Relaxed crystal structures

BaSiO3 (R-3m), relaxed in HSE06:
{"group": "R-3m", "cell": {"a": 5.536, "c": 19.929}, "sites": [["Ba", "3a", 0, 0, 0], ["Ba", "6c", 0, 0, 0.2138], ["Si", "3b", 0, 0, 0.5], ["Si", "6c", 0, 0, 0.3807], ["O", "9e", 0.5, 0, 0], ["O", "18h", 0.1412, 0.8588, 0.5583]]}

BaGeO3 (R-3m), relaxed in HSE06:
{"group": "R-3m", "cell": {"a": 5.671, "c": 21.004}, "sites": [["Ba", "3a", 0, 0, 0], ["Ba", "6c", 0, 0, 0.2149], ["Ge", "3b", 0, 0, 0.5], ["Ge", "6c", 0, 0, 0.3801], ["O", "9e", 0.5, 0, 0], ["O", "18h", 0.147, 0.853, 0.5585]]}

BaSiO3 (I41/a), relaxed in HSE06:
{"group": "I4_1/a", "origin": 2, "cell": {"a": 13.111, "c": 12.944}, "sites": [["Ba", "8c", 0, 0, 0], ["Ba", "8e", 0, 0.25, 0.374], ["Ba", "16f", 0.1218, -0.0066, 0.2506], ["Si", "4a", 0, 0.25, 0.125], ["Si", "4b", 0, 0.25, 0.625], ["Si", "8d", 0, 0, 0.5], ["Si", "16f", 0.127, 0.0277, 0.7253], ["O", "16f", 0.0484, 0.0691, 0.8097], ["O", "16f", 0.0319, 0.1533, 0.545], ["O", "16f", 0.0501, 0.4797, 0.3746], ["O", "16f", 0.072, 0.3198, 0.0498], ["O", "16f", 0.1271, 0.4672, 0.5516], ["O", "16f", 0.186, 0.0537, 0.0153]]}

CaSiO3 (R-3m), relaxed in HSE06:
{"group": "R-3m", "cell": {"a": 5.153, "c": 19.4}, "sites": [["Ca", "3a", 0, 0, 0], ["Ca", "6c", 0, 0, 0.2109], ["Si", "3b", 0, 0, 0.5], ["Si", "6c", 0, 0, 0.3798], ["O", "9e", 0.5, 0, 0], ["O", "18h", 0.1524, 0.8476, 0.5576]]}

BaGeO3 (I41/a), relaxed in HSE06:
{"group": "I4_1/a", "origin": 2, "cell": {"a": 13.484, "c": 13.291}, "sites": [["Ba", "8c", 0, 0, 0], ["Ba", "8e", 0, 0.25, 0.3742], ["Ba", "16f", 0.1222, -0.0041, 0.2508], ["Ge", "4a", 0, 0.25, 0.125], ["Ge", "4b", 0, 0.25, 0.625], ["Ge", "8d", 0, 0, 0.5], ["Ge", "16f", 0.1272, 0.0247, 0.7307], ["O", "16f", 0.0423, 0.0699, 0.816], ["O", "16f", 0.0342, 0.1488, 0.542], ["O", "16f", 0.0473, 0.4708, 0.3699], ["O", "16f", 0.0716, 0.3244, 0.0439], ["O", "16f", 0.1307, 0.4714, 0.5533], ["O", "16f", 0.1819, 0.0491, 0.0287]]}

CaSiO3 (I41/a), relaxed in HSE06:
{"group": "I4_1/a", "origin": 2, "cell": {"a": 12.144, "c": 11.969}, "sites": [["Ca", "8c", 0, 0, 0], ["Ca", "8e", 0, 0.25, 0.3734], ["Ca", "16f", 0.1239, 0.0015, 0.2478], ["Si", "4a", 0, 0.25, 0.125], ["Si", "4b", 0, 0.25, 0.625], ["Si", "8d", 0, 0, 0.5], ["Si", "16f", 0.1269, 0.0177, 0.7385], ["O", "16f", 0.0367, 0.0662, 0.8239], ["O", "16f", 0.0341, 0.1477, 0.5383], ["O", "16f", 0.0465, 0.4656, 0.364], ["O", "16f", 0.0677, 0.3291, 0.0386], ["O", "16f", 0.1365, 0.4712, 0.5533], ["O", "16f", 0.1761, 0.044, 0.0425]]}

CaGeO3 (R-3m), relaxed in HSE06:
{"group": "R-3m", "cell": {"a": 5.335, "c": 20.587}, "sites": [["Ca", "3a", 0, 0, 0], ["Ca", "6c", 0, 0, 0.2093], ["Ge", "3b", 0, 0, 0.5], ["Ge", "6c", 0, 0, 0.3803], ["O", "9e", 0.5, 0, 0], ["O", "18h", 0.1571, 0.8429, 0.5574]]}
